Relaxed structures from a DFT study of the bcc W(110) / about 10 Å of melt-quenched Ta3SiN2 / bcc W(110) junction

They can include metastable forms and reference structures, such as a clean host or a free molecule. Learned potentials proposed many of the starting structures, and made any amorphous part.

The stack (N20Si10Ta30W120), relaxed in r2SCAN under constraints:
180
Lattice="8.9633 0 0 -4.4816 9.507 0 0 0 43" pbc="T T F"
W 2.241 0 6.5
W 6.722 0 6.5
W 0 1.584 6.5
W 4.482 1.584 6.5
W 2.241 3.169 6.5
W 6.722 3.169 6.5
W 0 4.753 6.5
W 4.482 4.753 6.5
W -2.241 6.338 6.5
W 2.241 6.338 6.5
W 0 7.922 6.5
W 4.482 7.922 6.5
W 0 0 8.741
W 4.482 0 8.741
W 2.241 1.584 8.741
W 6.722 1.584 8.741
W 0 3.169 8.741
W 4.482 3.169 8.741
W -2.241 4.753 8.741
W 2.241 4.753 8.741
W 0 6.338 8.741
W 4.482 6.338 8.741
W -2.241 7.922 8.741
W 2.241 7.922 8.741
W 2.244 -0.001 10.988
W 6.724 0.007 10.992
W 0.001 1.588 11
W 4.483 1.572 10.993
W 2.234 3.159 10.99
W 6.731 3.159 10.992
W -0.005 4.747 10.999
W 4.486 4.744 10.979
W -2.235 6.337 10.982
W 2.234 6.341 10.978
W 0 7.922 10.99
W 4.483 7.932 10.975
W 4.479 6.339 13.146
W 0.009 0.017 13.225
W 2.239 1.572 13.236
W 4.493 3.144 13.186
W -2.225 4.74 13.249
W 2.215 4.747 13.189
W -2.22 7.914 13.212
W 2.236 7.955 13.197
W 0.022 9.5 13.246
W 6.753 1.589 13.275
W 0.003 3.179 13.283
W 0.001 6.339 13.255
W 4.395 4.724 15.296
W 2.304 3.155 15.433
W -2.276 6.294 15.419
W 2.279 6.4 15.352
W 4.504 7.899 15.355
W 4.532 1.587 15.467
W 6.696 3.197 15.522
W -2.204 9.406 15.455
W 6.777 0.034 15.55
W 0.055 1.661 15.638
W 0.03 7.843 15.551
W 0.123 4.785 15.651
N 5.869 4.708 16.778
N -0.785 6.355 16.861
N -0.726 3.274 17.013
Si 2.611 1.434 17.315
Si 2.311 5.014 17.381
Si -4.336 9.262 17.432
Ta 4.56 6.269 17.528
Ta 2.322 7.808 17.81
Ta 4.855 0.298 17.937
Ta 4.512 3.321 17.865
Ta 7.184 1.639 18.061
Ta -1.658 7.945 18.063
Ta 0.985 3.11 18.273
Ta -1.527 4.936 18.311
N -2.864 6.504 18.859
N 0.404 8.043 19.001
N 6.202 3.394 19.227
N -0.087 4.333 19.692
Si 2.761 1.167 19.772
Ta 4.88 8.121 19.785
N -2.129 8.993 19.94
Si 2.881 6.36 19.961
Si -0.372 1.43 20.146
Si 3.28 3.813 20.087
Ta 0.237 6.356 20.117
N 1.273 2.002 20.194
Ta 5.313 5.335 20.405
Ta 5.132 1.982 20.5
Ta 2.014 8.817 20.488
Ta -1.606 3.703 21.09
N 8.456 0.009 21.172
Ta 1.106 3.809 21.368
N -3.312 7.102 21.415
Ta -0.713 8.881 21.615
N 5.545 0.5 21.96
N 5.871 4.728 22.368
Ta -1.655 6.418 22.434
Ta 1.609 6.661 22.564
Ta 7.466 1.179 22.681
Ta 4.082 3.68 22.659
Ta 4.545 8.21 22.71
N -0.516 3.109 22.775
N 2.097 4.476 22.998
Si 2.236 1.006 23.173
N 0.052 7.739 23.38
N 3.466 6.767 23.638
Ta 4.826 1.23 23.793
Ta 6.983 4.075 24.023
Ta 0.784 3.152 24.378
N -1.953 6.277 24.623
Ta -1.585 8.458 24.678
Ta 2.7 5.16 24.88
Ta 2.423 8.313 24.879
Ta 0.411 0.3 24.955
Ta 0.101 6.223 24.968
Ta 5.064 6.59 24.994
Si 7.083 1.581 25.22
Si 4.618 3.48 25.197
N -0.566 4.237 25.533
N 4.155 0.217 25.714
W 4.912 1.688 26.996
W 2.693 3.366 27.123
W 7.134 3.432 27.088
W 0.394 8.154 27.106
W 2.605 0.254 27.189
W 0.456 1.804 27.174
W 0.48 4.9 27.221
W 4.904 4.968 27.22
W -1.81 6.578 27.221
W 2.648 6.611 27.183
W 4.92 8.146 27.169
W 7.21 0.203 27.268
W 0.429 0.219 29.434
W 4.914 0.215 29.39
W 2.693 1.801 29.386
W 7.142 1.809 29.4
W 0.429 3.375 29.398
W 4.931 3.376 29.392
W -1.797 4.968 29.394
W 2.68 4.957 29.393
W 0.438 6.548 29.42
W 4.908 6.554 29.42
W -1.807 8.136 29.388
W 2.665 8.12 29.422
W 2.677 0.22 31.636
W 7.151 0.213 31.644
W 0.435 1.796 31.636
W 4.916 1.796 31.632
W 2.672 3.384 31.633
W 7.158 3.383 31.636
W 0.433 4.966 31.636
W 4.914 4.96 31.634
W 2.672 6.548 31.646
W -1.811 6.55 31.641
W 0.425 8.139 31.637
W 4.917 8.134 31.642
W 0.431 0.212 33.884
W 4.912 0.212 33.884
W 2.671 1.796 33.884
W 7.153 1.796 33.884
W 0.431 3.381 33.884
W 4.912 3.381 33.884
W -1.81 4.965 33.884
W 2.671 4.965 33.884
W 0.431 6.55 33.884
W 4.912 6.55 33.884
W -1.81 8.134 33.884
W 2.671 8.134 33.884
W 2.671 0.212 36.125
W 7.153 0.212 36.125
W 0.431 1.796 36.125
W 4.912 1.796 36.125
W 2.671 3.381 36.125
W 7.153 3.381 36.125
W 0.431 4.965 36.125
W 4.912 4.965 36.125
W -1.81 6.55 36.125
W 2.671 6.55 36.125
W 0.431 8.134 36.125
W 4.912 8.134 36.125

The stack (N20Si10Ta30W120), relaxed in r2SCAN under constraints:
180
Lattice="8.9633 0 0 -4.4816 9.507 0 0 0 43" pbc="T T F"
W 2.241 0 6.5
W 6.722 0 6.5
W 0 1.584 6.5
W 4.482 1.584 6.5
W 2.241 3.169 6.5
W 6.722 3.169 6.5
W 0 4.753 6.5
W 4.482 4.753 6.5
W -2.241 6.338 6.5
W 2.241 6.338 6.5
W 0 7.922 6.5
W 4.482 7.922 6.5
W 0 0 8.741
W 4.482 0 8.741
W 2.241 1.584 8.741
W 6.722 1.584 8.741
W 0 3.169 8.741
W 4.482 3.169 8.741
W -2.241 4.753 8.741
W 2.241 4.753 8.741
W 0 6.338 8.741
W 4.482 6.338 8.741
W -2.241 7.922 8.741
W 2.241 7.922 8.741
W 2.24 0.001 10.987
W 6.727 0.005 10.981
W -0.006 1.586 10.994
W 4.483 1.591 10.982
W 2.238 3.173 10.984
W 6.726 3.17 10.993
W -0.001 4.753 10.997
W 4.484 4.759 10.983
W -2.245 6.335 10.989
W 2.241 6.34 10.988
W -0.001 7.921 10.98
W 4.484 7.924 10.991
W 0 0.001 13.234
W 4.497 0.001 13.189
W 2.232 1.592 13.198
W 6.725 1.591 13.24
W 0.003 3.16 13.235
W 4.487 3.171 13.216
W 2.259 4.758 13.222
W -0.016 6.33 13.215
W 4.493 6.328 13.231
W -2.236 7.908 13.213
W 2.243 7.938 13.211
W 6.718 4.749 13.252
W 4.414 1.616 15.348
W 2.24 0.024 15.402
W 0.047 4.775 15.441
W 2.127 6.382 15.4
W 4.524 7.827 15.444
W 0.009 8.018 15.409
W 6.813 0.042 15.538
W 0.07 1.611 15.491
W 6.788 3.109 15.549
W 2.247 3.184 15.503
W 4.502 4.736 15.513
W -2.152 6.31 15.551
N 5.964 1.562 16.804
N 3.529 6.191 16.825
Ta 4.653 0.136 17.716
N -1.942 6.293 17.664
Ta 1.784 1.55 17.807
Ta 4.683 3.038 17.79
Ta 2.195 4.735 17.85
Ta -2.717 8.274 17.772
Ta -1.233 4.328 17.863
Ta 0.069 6.864 17.865
Ta 3.148 8.022 17.877
Ta 5.079 5.775 18.091
Ta 7.569 1.353 18.166
N 0.205 0.017 18.385
N 3.589 1.499 18.946
N 1.735 6.599 19.102
Si 0.418 3.142 19.319
N 3.897 4.444 19.303
Si -1.881 6.46 19.752
Si 5.121 1.631 20.091
Ta 1.681 8.688 20.181
Ta -1.374 8.967 20.185
Ta 2.685 2.863 20.354
Ta 0.384 5.427 20.416
Ta 4.69 8.895 20.399
Ta 5.803 4.304 20.48
N 7.609 0.833 20.642
Ta 3.095 5.954 20.555
N 1.726 0.894 20.772
Si 7.44 2.475 21.433
N 3.18 7.819 21.604
N -2.868 7.941 21.617
Si 0.099 9.053 22.223
N 0.199 5.517 22.416
N 5.95 5.021 22.574
Ta 7.497 0.15 22.75
Ta 1.946 0.258 22.746
Si 2.307 3.815 22.679
N 3.123 5.442 22.709
Ta -1.395 6.815 22.672
N 6.358 1.905 22.816
Ta 4.716 6.779 22.841
Ta 1.573 7.02 22.945
Ta 4.901 3.277 23.091
Si 0.227 2.195 23.214
N 4.739 8.832 23.779
Ta 0.179 4.494 24.21
Ta 6.417 5.047 24.748
Ta 0.053 9.425 24.739
N 2.528 0.351 24.921
N 4.702 2.025 24.905
Ta 6.849 2.164 24.885
Ta 2.598 2.37 24.912
Ta 2.935 5.408 24.944
N 4.768 6.27 24.94
Ta -2.775 7.944 25.047
Si 8.69 0.347 25.247
Si -0.436 6.787 25.211
Si 2.149 7.969 25.329
N 1.284 3.8 25.838
W 2.504 0.448 27.134
W 0.28 2.131 27.103
W 4.795 2.05 27.074
W 0.314 5.189 27.106
W 6.958 0.423 27.214
W 6.981 3.675 27.215
W 4.803 5.315 27.227
W 0.274 8.327 27.245
W 2.685 3.68 27.348
W 4.716 8.445 27.338
W -1.946 6.774 27.382
W 2.522 6.773 27.429
W 4.76 0.486 29.439
W 2.544 2.04 29.438
W 7.021 2.055 29.417
W 0.295 0.484 29.457
W 0.306 3.631 29.45
W 4.811 3.637 29.47
W -1.918 5.206 29.486
W 2.538 5.204 29.526
W 0.295 6.804 29.519
W 4.785 6.799 29.534
W -1.952 8.417 29.497
W 2.512 8.418 29.526
W 2.538 0.476 31.711
W 7.019 0.483 31.705
W 0.297 2.061 31.697
W 4.783 2.055 31.692
W 2.545 3.628 31.719
W 7.028 3.634 31.712
W 0.301 5.219 31.713
W 4.787 5.22 31.714
W -1.94 6.809 31.725
W 2.54 6.814 31.738
W 0.293 8.403 31.716
W 4.781 8.404 31.72
W 0.3 0.472 33.961
W 4.782 0.472 33.961
W 2.541 2.056 33.961
W 7.023 2.056 33.961
W 0.3 3.641 33.961
W 4.782 3.641 33.961
W -1.941 5.225 33.961
W 2.541 5.225 33.961
W 0.3 6.81 33.961
W 4.782 6.81 33.961
W -1.941 8.394 33.961
W 2.541 8.394 33.961
W 2.541 0.472 36.201
W 7.023 0.472 36.201
W 0.3 2.056 36.201
W 4.782 2.056 36.201
W 2.541 3.641 36.201
W 7.023 3.641 36.201
W 0.3 5.225 36.201
W 4.782 5.225 36.201
W -1.941 6.81 36.201
W 2.541 6.81 36.201
W 0.3 8.394 36.201
W 4.782 8.394 36.201

The stack (N20Si10Ta30W120), relaxed in r2SCAN under constraints:
180
Lattice="8.9633 0 0 -4.4816 9.507 0 0 0 43" pbc="T T F"
W 2.241 0 6.5
W 6.722 0 6.5
W 0 1.584 6.5
W 4.482 1.584 6.5
W 2.241 3.169 6.5
W 6.722 3.169 6.5
W 0 4.753 6.5
W 4.482 4.753 6.5
W -2.241 6.338 6.5
W 2.241 6.338 6.5
W 0 7.922 6.5
W 4.482 7.922 6.5
W 0 0 8.741
W 4.482 0 8.741
W 2.241 1.584 8.741
W 6.722 1.584 8.741
W 0 3.169 8.741
W 4.482 3.169 8.741
W -2.241 4.753 8.741
W 2.241 4.753 8.741
W 0 6.338 8.741
W 4.482 6.338 8.741
W -2.241 7.922 8.741
W 2.241 7.922 8.741
W 6.721 0.012 10.98
W -0.001 1.589 10.989
W 4.486 1.586 10.991
W 2.242 3.162 10.996
W 6.724 3.172 10.999
W -0.003 4.748 10.989
W 4.487 4.742 10.993
W -2.242 6.329 10.988
W 2.239 6.333 10.972
W -0.006 7.921 10.987
W 4.485 7.92 10.981
W -2.244 9.504 10.98
W 0.004 0.006 13.208
W 2.248 1.582 13.212
W 6.715 1.606 13.244
W 2.245 4.743 13.181
W -0.017 6.34 13.211
W 4.492 6.321 13.205
W -2.258 7.909 13.212
W 2.251 7.945 13.154
W -0.024 9.505 13.22
W -0.02 3.188 13.263
W 4.507 3.157 13.261
W 6.729 4.733 13.27
W 2.238 6.381 15.268
W 6.698 0.035 15.371
W 0.045 1.6 15.421
W 0.058 7.903 15.44
W 4.391 1.535 15.526
W 2.247 3.152 15.458
W 0.026 4.742 15.515
W 4.513 4.672 15.467
W -2.299 6.407 15.463
W 4.394 7.931 15.471
W -2.257 9.416 15.473
W 6.748 3.16 15.816
N -1.548 7.882 16.789
Si 2.502 5.035 17.206
N -0.952 4.263 17.293
Si 2.034 1.407 17.412
Si 5.981 1.177 17.506
N 4.231 8.012 17.571
Ta 2.15 7.782 17.665
Ta 8.536 0.468 17.765
Ta 4.753 6.107 17.872
Ta -1.157 6.207 18.029
Ta -0.622 9.249 18.061
Ta 3.999 2.996 18.197
Ta 0.823 3.465 18.214
Ta 7.068 3.159 18.759
N -2.83 6.935 19.222
Si 0.542 7.379 19.649
N 2.422 3.29 19.697
Ta 2.372 5.406 19.712
Ta 6.355 0.272 19.937
Si 6.285 5.216 19.941
N -0.199 3.157 20.024
Ta 1.196 1.448 20.172
Si 3.91 0.601 20.617
Si 5.37 2.647 20.59
Ta 4.527 6.958 20.664
Ta -1.739 7.677 20.841
Ta -0.138 5.155 20.921
N 2.778 8.078 21.052
N -3.489 8.927 21.141
N 3.599 5.33 21.571
Ta -1.176 2.57 21.699
Ta 2.975 3.222 21.738
Ta 3.705 9.403 22.139
N 1.068 2.158 22.239
Ta 5.751 4.635 22.264
Ta 0.898 8.088 22.272
Si 2.034 5.65 22.539
Ta 2.298 0.364 22.593
Ta 5.283 1.493 22.92
N -1.333 7.982 22.962
N -1.01 4.196 23.092
N 7.376 1.426 23.396
Ta -1.041 6.168 23.685
N -4.248 9.021 23.846
Ta 1.012 3.709 23.908
N 5.702 5.901 23.856
Si 3.103 2.096 24.462
Ta 4.576 4.237 24.828
Ta -0.599 8.896 24.801
Ta 2.644 9.326 24.778
Ta 7.284 2.844 24.907
Ta 1.734 6.507 24.9
Ta 4.984 7.351 24.983
Ta 0.941 0.967 25.155
N -0.319 6.815 25.494
Si 5.196 1.409 25.553
N -2.495 8.598 25.736
N 1.389 4.558 25.872
N 3.726 5.925 25.908
N 6.151 4.368 26.057
W 0.753 2.901 27.137
W 7.481 1.227 27.246
W -1.517 7.506 27.232
W 3.053 1.294 27.257
W 2.957 4.448 27.274
W 0.647 5.968 27.338
W 2.986 7.52 27.299
W 5.229 2.901 27.428
W 5.284 5.884 27.408
W -3.772 9.096 27.405
W 0.816 9.142 27.373
W -1.445 4.385 27.501
W 0.761 1.222 29.541
W 2.995 2.791 29.528
W 2.987 5.957 29.549
W -1.477 9.139 29.516
W 5.259 1.198 29.578
W 7.502 2.779 29.575
W 0.787 4.362 29.571
W 5.236 4.389 29.638
W -1.466 5.98 29.623
W 0.751 7.55 29.561
W 5.253 7.548 29.578
W 3.013 9.13 29.575
W 3.011 1.212 31.791
W 7.499 1.208 31.81
W 0.772 2.794 31.796
W 5.251 2.788 31.813
W -1.468 4.377 31.811
W 3.007 4.377 31.806
W 0.776 5.964 31.806
W 5.24 5.972 31.818
W -1.469 7.56 31.808
W 3.008 7.554 31.8
W -3.701 9.142 31.798
W 0.768 9.131 31.801
W 0.771 1.21 34.051
W 5.253 1.21 34.051
W 3.012 2.794 34.051
W 7.494 2.794 34.051
W 0.771 4.379 34.051
W 5.253 4.379 34.051
W -1.469 5.963 34.051
W 3.012 5.963 34.051
W 0.771 7.548 34.051
W 5.253 7.548 34.051
W -1.469 9.132 34.051
W 3.012 9.132 34.051
W 3.012 1.21 36.292
W 7.494 1.21 36.292
W 0.771 2.794 36.292
W 5.253 2.794 36.292
W -1.469 4.379 36.292
W 3.012 4.379 36.292
W 0.771 5.963 36.292
W 5.253 5.963 36.292
W -1.469 7.548 36.292
W 3.012 7.548 36.292
W -3.71 9.132 36.292
W 0.771 9.132 36.292

One of the parted halves (N6Si3Ta8W60), relaxed in r2SCAN with the first 24 atoms held:
77
Lattice="8.9633 0 0 -4.4816 9.507 0 0 0 43" pbc="T T F"
W 2.241 0 6.5
W 6.722 0 6.5
W 0 1.584 6.5
W 4.482 1.584 6.5
W 2.241 3.169 6.5
W 6.722 3.169 6.5
W 0 4.753 6.5
W 4.482 4.753 6.5
W -2.241 6.338 6.5
W 2.241 6.338 6.5
W 0 7.922 6.5
W 4.482 7.922 6.5
W 0 0 8.741
W 4.482 0 8.741
W 2.241 1.584 8.741
W 6.722 1.584 8.741
W 0 3.169 8.741
W 4.482 3.169 8.741
W -2.241 4.753 8.741
W 2.241 4.753 8.741
W 0 6.338 8.741
W 4.482 6.338 8.741
W -2.241 7.922 8.741
W 2.241 7.922 8.741
W 2.248 0.002 10.99
W 6.726 0 10.985
W 0.004 1.585 10.994
W 4.48 1.577 10.989
W 2.236 3.165 10.994
W 6.727 3.163 10.985
W -0.001 4.753 10.991
W 4.486 4.751 10.982
W -2.234 6.342 10.98
W 2.24 6.34 10.986
W 0.005 7.926 10.991
W 4.485 7.929 10.98
W 2.248 1.567 13.247
W 6.733 1.585 13.24
W 4.48 3.15 13.199
W 2.221 4.75 13.211
W -2.226 4.754 13.232
W 0.008 6.33 13.241
W 4.486 6.346 13.175
W -2.216 7.928 13.228
W 2.247 7.943 13.215
W -4.463 9.504 13.21
W 0.022 9.503 13.238
W 0.012 3.175 13.254
W 4.371 4.772 15.327
W 6.678 3.216 15.444
W -2.287 6.328 15.42
W 2.307 6.387 15.43
W 4.527 7.935 15.429
W 6.814 0.008 15.49
W 0.01 1.618 15.483
W 4.517 1.596 15.465
W 2.273 3.132 15.522
W 0.053 7.859 15.501
W -2.204 9.448 15.519
W 0.141 4.802 15.606
N 5.861 4.753 16.748
N -0.786 3.189 16.825
N -0.724 6.278 16.799
Si -4.368 9.381 17.536
Si 2.466 5.05 17.626
Ta 4.824 0.145 17.706
Si 2.658 1.3 17.677
Ta 4.516 3.254 17.69
Ta 4.743 6.357 17.711
Ta 2.319 7.914 17.812
Ta 7.073 1.579 17.883
Ta 0.922 3.052 17.884
Ta -1.409 7.639 18.048
Ta -1.798 4.593 18.261
N 0.431 7.884 18.732
N 6.192 3.091 18.955
N -2.549 6.303 18.986

One of the parted halves (N14Si7Ta22W60), relaxed in r2SCAN with the first 24 atoms held:
103
Lattice="8.9633 0 0 -4.4816 9.507 0 0 0 43" pbc="T T F"
W 0.431 0.212 33.884
W 4.912 0.212 33.884
W 2.671 1.796 33.884
W 7.153 1.796 33.884
W 0.431 3.381 33.884
W 4.912 3.381 33.884
W -1.81 4.965 33.884
W 2.671 4.965 33.884
W 0.431 6.55 33.884
W 4.912 6.55 33.884
W -1.81 8.134 33.884
W 2.671 8.134 33.884
W 2.671 0.212 36.125
W 7.153 0.212 36.125
W 0.431 1.796 36.125
W 4.912 1.796 36.125
W 2.671 3.381 36.125
W 7.153 3.381 36.125
W 0.431 4.965 36.125
W 4.912 4.965 36.125
W -1.81 6.55 36.125
W 2.671 6.55 36.125
W 0.431 8.134 36.125
W 4.912 8.134 36.125
Si 3.106 6.72 19.534
N -2.083 9.305 19.517
Si 2.678 1.5 19.638
Si -0.588 1.567 19.845
N 1.114 2.139 19.93
Ta -3.892 8.518 19.924
N -0.231 4.451 19.994
Si 3.253 4.318 20.07
Ta 0.304 6.263 20.23
Ta 4.941 2.188 20.694
Ta 5.211 5.716 20.743
Ta 2.003 8.671 20.754
N 8.352 0.153 21.13
Ta -1.75 3.928 21.137
Ta 1.086 3.577 21.323
N -2.904 7.58 21.346
Ta -1.012 8.992 21.256
N 5.426 0.53 21.864
N 5.905 5.064 22.547
Ta 1.686 6.502 22.525
Ta -1.501 6.596 22.523
Ta 7.415 1.293 22.619
Ta 4.152 3.821 22.646
N -0.57 3.231 22.732
Ta 4.466 8.283 22.692
N 2.132 4.375 22.984
Si 2.193 1 23.132
N 3.461 6.79 23.686
N 0.402 7.754 23.653
Ta 4.799 1.176 23.762
Ta 7.004 4.154 24.087
Ta 0.796 3.164 24.316
Ta -1.567 8.49 24.707
N -1.897 6.333 24.784
Ta 2.297 8.298 24.799
Ta 0.4 0.315 24.923
Ta 2.713 5.131 24.897
Ta 5.072 6.627 24.987
Ta 0.149 6.215 25.06
Si 7.064 1.577 25.186
Si 4.633 3.447 25.185
N -0.53 4.167 25.56
N 4.196 0.218 25.733
W 4.923 1.69 27.005
W 2.702 3.361 27.12
W 7.122 3.423 27.104
W 0.402 8.165 27.136
W 7.221 0.201 27.246
W 2.606 0.252 27.18
W 0.46 1.805 27.156
W 4.906 4.96 27.211
W -1.825 6.572 27.191
W 2.645 6.61 27.182
W 4.905 8.155 27.162
W 0.482 4.883 27.257
W 0.429 0.218 29.43
W 4.913 0.215 29.395
W 2.692 1.801 29.384
W 7.143 1.807 29.396
W 0.43 3.366 29.408
W 4.925 3.379 29.394
W -1.798 4.966 29.395
W 2.683 4.957 29.399
W 0.432 6.547 29.424
W 4.911 6.554 29.413
W -1.812 8.139 29.389
W 2.665 8.122 29.419
W 2.676 0.219 31.636
W 7.151 0.212 31.643
W 0.434 1.794 31.637
W 4.916 1.797 31.631
W 2.671 3.381 31.635
W 7.156 3.382 31.636
W 0.432 4.966 31.638
W 4.914 4.961 31.633
W 2.672 6.548 31.644
W -1.813 6.55 31.641
W 0.425 8.139 31.64
W 4.915 8.134 31.639

One of the parted halves (N4Si5Ta9W60), relaxed in r2SCAN with the first 24 atoms held:
78
Lattice="8.9633 0 0 -4.4816 9.507 0 0 0 43" pbc="T T F"
W 2.241 0 6.5
W 6.722 0 6.5
W 0 1.584 6.5
W 4.482 1.584 6.5
W 2.241 3.169 6.5
W 6.722 3.169 6.5
W 0 4.753 6.5
W 4.482 4.753 6.5
W -2.241 6.338 6.5
W 2.241 6.338 6.5
W 0 7.922 6.5
W 4.482 7.922 6.5
W 0 0 8.741
W 4.482 0 8.741
W 2.241 1.584 8.741
W 6.722 1.584 8.741
W 0 3.169 8.741
W 4.482 3.169 8.741
W -2.241 4.753 8.741
W 2.241 4.753 8.741
W 0 6.338 8.741
W 4.482 6.338 8.741
W -2.241 7.922 8.741
W 2.241 7.922 8.741
W 2.237 0.003 10.981
W 6.721 0.013 10.989
W -0.002 1.59 10.99
W 4.485 1.589 10.99
W 2.242 3.166 10.996
W 6.722 3.171 11.001
W -0.004 4.746 10.988
W 4.485 4.744 10.99
W -2.242 6.33 10.987
W 2.238 6.337 10.972
W -0.005 7.924 10.986
W 4.482 7.922 10.977
W 0.001 0.006 13.215
W 4.461 0 13.229
W 2.252 1.58 13.217
W 2.24 4.743 13.183
W -0.015 6.331 13.205
W 4.485 6.336 13.199
W -2.258 7.915 13.198
W 2.247 7.947 13.168
W 6.713 1.6 13.26
W -0.015 3.196 13.253
W 4.502 3.153 13.258
W 6.723 4.728 13.258
W 2.249 6.393 15.297
W 6.692 0.042 15.427
W 0.039 1.617 15.401
W 4.49 4.707 15.445
W -2.3 6.412 15.423
W 0.051 7.867 15.385
W 4.434 1.53 15.533
W 2.259 3.159 15.467
W 4.426 7.972 15.463
W -2.271 9.437 15.492
W 0.018 4.726 15.551
W 6.744 3.187 15.827
N -1.561 7.82 16.787
Si 2.43 5.04 17.246
N -0.898 4.212 17.409
Si 2.332 1.414 17.536
Ta 2.229 7.833 17.637
Ta -0.219 0.568 17.724
Si 6.185 1.103 17.712
Ta 4.741 6.192 17.724
N 4.325 8.112 17.738
Ta 4.331 3.118 17.817
Ta -0.317 9.065 17.782
Ta -1.402 6.095 17.998
Ta 0.833 3.321 18.238
Ta 6.973 3.19 18.758
Si 0.5 7.133 19.458
Ta 2.512 5.316 19.668
Si 5.389 4.86 19.783
N 1.549 3.766 19.983

One of the parted halves (N16Si5Ta21W60), relaxed in r2SCAN with the first 24 atoms held:
102
Lattice="8.9633 0 0 -4.4816 9.507 0 0 0 43" pbc="T T F"
W 0.771 1.21 34.051
W 5.253 1.21 34.051
W 3.012 2.794 34.051
W 7.494 2.794 34.051
W 0.771 4.379 34.051
W 5.253 4.379 34.051
W -1.469 5.963 34.051
W 3.012 5.963 34.051
W 0.771 7.548 34.051
W 5.253 7.548 34.051
W -1.469 9.132 34.051
W 3.012 9.132 34.051
W 3.012 1.21 36.292
W 7.494 1.21 36.292
W 0.771 2.794 36.292
W 5.253 2.794 36.292
W -1.469 4.379 36.292
W 3.012 4.379 36.292
W 0.771 5.963 36.292
W 5.253 5.963 36.292
W -1.469 7.548 36.292
W 3.012 7.548 36.292
W -3.71 9.132 36.292
W 0.771 9.132 36.292
Ta 6.043 0.361 20.104
N 5.796 6.066 20.221
N -0.031 3.433 20.406
Si 5.215 2.688 20.537
Ta 4.123 7.011 20.543
Ta 0.962 1.704 20.607
Si 3.648 0.685 20.672
N 2.386 8.193 20.775
N -3.694 8.768 21.01
Ta -2.012 7.446 21.181
N 3.442 5.32 21.45
Ta -0.132 5.08 21.533
Ta 7.502 2.613 21.709
Ta 3.016 3.298 21.926
Ta 5.549 4.88 21.865
Ta 3.542 9.382 22.032
Ta 0.639 8.101 22.143
N 1.211 2.202 22.49
Si 2.103 5.741 22.6
Ta 2.11 0.27 22.673
Ta 5.125 1.417 22.953
N -1.526 7.871 23.115
N 7.248 1.413 23.326
N -0.856 4.077 23.257
N 5.535 5.727 23.71
N 4.66 9.079 23.77
Ta -1.323 6.065 23.926
Ta 1.118 3.747 24.072
Si 3.066 2.013 24.494
Ta 2.62 9.333 24.737
Ta 7.292 2.824 24.847
Ta 4.556 4.142 24.762
Ta -0.683 8.877 24.828
Ta 1.73 6.58 24.936
Ta 4.928 7.323 24.857
Ta 0.887 0.956 25.188
N -0.298 6.828 25.524
Si 5.165 1.385 25.564
N -2.591 8.568 25.738
N 1.388 4.608 25.946
N 3.725 5.919 25.873
N 6.195 4.383 25.962
W 7.472 1.213 27.244
W 0.748 2.881 27.177
W -1.522 7.507 27.246
W 3.047 1.296 27.28
W 2.982 4.446 27.264
W 2.992 7.516 27.288
W 5.238 2.904 27.41
W 5.29 5.883 27.352
W 0.649 5.964 27.373
W -3.78 9.071 27.41
W 0.804 9.12 27.375
W -1.455 4.38 27.487
W 0.758 1.22 29.547
W 2.999 2.795 29.533
W 2.996 5.955 29.542
W -1.48 9.139 29.521
W 5.259 1.2 29.571
W 7.501 2.779 29.571
W 0.784 4.362 29.581
W 5.239 4.392 29.62
W -1.47 5.976 29.616
W 5.253 7.541 29.571
W 0.753 7.551 29.57
W 3.01 9.13 29.576
W 3.012 1.212 31.79
W 7.498 1.206 31.809
W 0.771 2.792 31.799
W 5.253 2.789 31.81
W -1.469 4.376 31.809
W 3.009 4.375 31.805
W 0.776 5.963 31.807
W 5.243 5.968 31.815
W -1.47 7.559 31.807
W 3.01 7.552 31.798
W -3.701 9.138 31.798
W 0.768 9.132 31.803

One of the parted halves (N10Si4Ta17W60), relaxed in r2SCAN with the first 24 atoms held:
91
Lattice="8.9633 0 0 -4.4816 9.507 0 0 0 43" pbc="T T F"
W 2.241 0 6.5
W 6.722 0 6.5
W 0 1.584 6.5
W 4.482 1.584 6.5
W 2.241 3.169 6.5
W 6.722 3.169 6.5
W 0 4.753 6.5
W 4.482 4.753 6.5
W -2.241 6.338 6.5
W 2.241 6.338 6.5
W 0 7.922 6.5
W 4.482 7.922 6.5
W 0 0 8.741
W 4.482 0 8.741
W 2.241 1.584 8.741
W 6.722 1.584 8.741
W 0 3.169 8.741
W 4.482 3.169 8.741
W -2.241 4.753 8.741
W 2.241 4.753 8.741
W 0 6.338 8.741
W 4.482 6.338 8.741
W -2.241 7.922 8.741
W 2.241 7.922 8.741
W 6.728 0.005 10.981
W -0.005 1.587 10.992
W 4.483 1.587 10.982
W 2.238 3.172 10.985
W 6.726 3.172 10.993
W -0.003 4.752 10.997
W 4.484 4.755 10.981
W -2.245 6.334 10.99
W 2.24 6.338 10.988
W 0 7.918 10.984
W 4.484 7.922 10.99
W -2.24 9.505 10.985
W 0.003 0.001 13.222
W 4.496 -0.001 13.196
W 2.238 1.589 13.191
W 6.72 1.593 13.234
W -0.004 3.17 13.239
W 4.493 3.173 13.221
W 6.718 4.743 13.25
W 2.253 4.754 13.224
W -0.021 6.326 13.225
W 4.495 6.33 13.231
W -2.231 7.909 13.214
W 2.24 7.935 13.21
W 0.063 1.583 15.438
W 4.418 1.611 15.359
W 2.11 6.382 15.378
W 4.524 7.837 15.437
W 0.024 8.009 15.446
W -2.242 9.501 15.403
W 6.808 0.052 15.51
W 2.247 3.178 15.479
W 0.041 4.739 15.494
W 4.502 4.726 15.506
W -2.143 6.3 15.544
W 6.791 3.13 15.589
N 5.979 1.599 16.815
N 3.507 6.193 16.785
N -1.948 6.306 17.61
Ta 1.811 1.524 17.702
Ta 4.725 0.155 17.78
Ta 4.607 2.994 17.819
Ta 3.111 8.059 17.789
Ta -2.64 8.261 17.847
Ta 2.169 4.753 17.857
Ta 0.026 6.872 17.925
Ta 5.068 5.855 18.04
Ta 7.626 1.386 18.126
Ta -1.367 4.385 18.111
N -4.263 9.467 18.353
N 3.523 1.475 18.952
Si 0.594 3.132 19.173
N 3.8 4.445 19.173
N 1.673 6.544 19.218
Ta 1.806 8.742 20.094
Ta -1.217 9.056 20.179
Si 5.122 1.625 20.288
Ta 5.639 4.199 20.264
Ta 0.121 5.357 20.283
N 7.736 1.013 20.368
Ta 3.222 6.078 20.398
Si -2.357 6.671 20.417
Ta -4.164 9.156 20.364
Ta 2.651 2.483 20.477
Si -1.299 2.788 20.582
N 1.798 0.853 21.119
N 3.431 7.874 21.142
